Relaxed structures from a DFT study of the gas-phase silylation Rh(C2H4)2Cp + SiH4 → Rh(C2H4)2(SiH3) + CpH

They can include metastable forms and fragments. Learned potentials proposed many of the starting structures.

A free molecule (4 C, 11 H, 1 Rh and 1 Si atoms, singlet), relaxed in ωB97X-D3(BJ):
17
pbc="F F F"
Rh 0.651 -0.389 0.002
C 0.666 1.351 1.188
H -0.221 1.976 1.037
H 0.822 1.037 2.228
C 1.751 1.409 0.292
H 1.717 2.091 -0.565
H 2.761 1.161 0.644
C -0.974 -1.391 0.894
H -1.928 -0.881 0.731
H -0.721 -1.545 1.951
C -0.422 -2.225 -0.097
H 0.245 -3.048 0.192
H -0.953 -2.374 -1.044
Si -0.637 0.547 -1.545
H -2.015 -0.022 -1.637
H -0.789 2.027 -1.418
H 0.047 0.277 -2.853

The products' complex (9 C, 17 H, 1 Rh and 1 Si atoms, singlet), relaxed in ωB97X-D3(BJ):
28
pbc="F F F"
Rh -0.382 -0.055 0.17
C 0.413 0.736 2.031
H 1.271 0.121 2.319
H 0.612 1.807 1.94
C -0.878 0.265 2.282
H -1.717 0.96 2.382
H -1.025 -0.705 2.767
C -1.883 -1.068 -1.069
H -2.37 -0.37 -1.757
H -1.412 -1.931 -1.548
C -2.279 -1.139 0.268
H -3.075 -0.492 0.646
H -2.112 -2.057 0.841
C 0.816 -0.178 -1.599
H 0.289 0.126 -2.505
C 1.487 0.689 -0.702
H 1.524 1.773 -0.841
C 2.676 -0.049 -0.109
H 3.607 0.288 -0.605
C 2.394 -1.481 -0.5
H 2.973 -2.336 -0.142
C 1.389 -1.533 -1.399
H 1.021 -2.436 -1.892
Si -1.356 1.872 -0.381
H -0.954 2.336 -1.744
H 2.831 0.101 0.97
H -1.01 2.977 0.564
H -2.848 1.778 -0.387

An intermediate (9 C, 17 H, 1 Rh and 1 Si atoms, singlet), relaxed in ωB97X-D3(BJ):
28
pbc="F F F"
Rh 0.023 0.092 -0.576
C -1.641 0.463 -1.878
H -2.504 -0.035 -1.425
H -1.395 0.141 -2.893
C -1.208 1.707 -1.413
H -0.666 2.372 -2.091
H -1.737 2.219 -0.605
C -0.558 1.077 1.631
H -0.523 2.126 1.328
H 0.219 0.739 2.318
C -1.607 0.278 1.32
H -2.47 0.66 0.768
H -1.696 -0.722 1.742
C 0.607 -2.14 -0.451
H 0.575 -2.465 -1.491
C -0.211 -2.61 0.577
H -1.075 -3.267 0.449
C 0.326 -2.167 1.839
H -0.097 -2.39 2.821
C 1.41 -1.358 1.582
H 2.032 -0.85 2.323
C 1.586 -1.245 0.14
H 2.549 -1.016 -0.318
Si 1.533 1.783 -0.905
H 2.912 1.399 -0.489
H 0.792 -0.048 -1.895
H 1.65 2.269 -2.31
H 1.176 2.989 -0.098
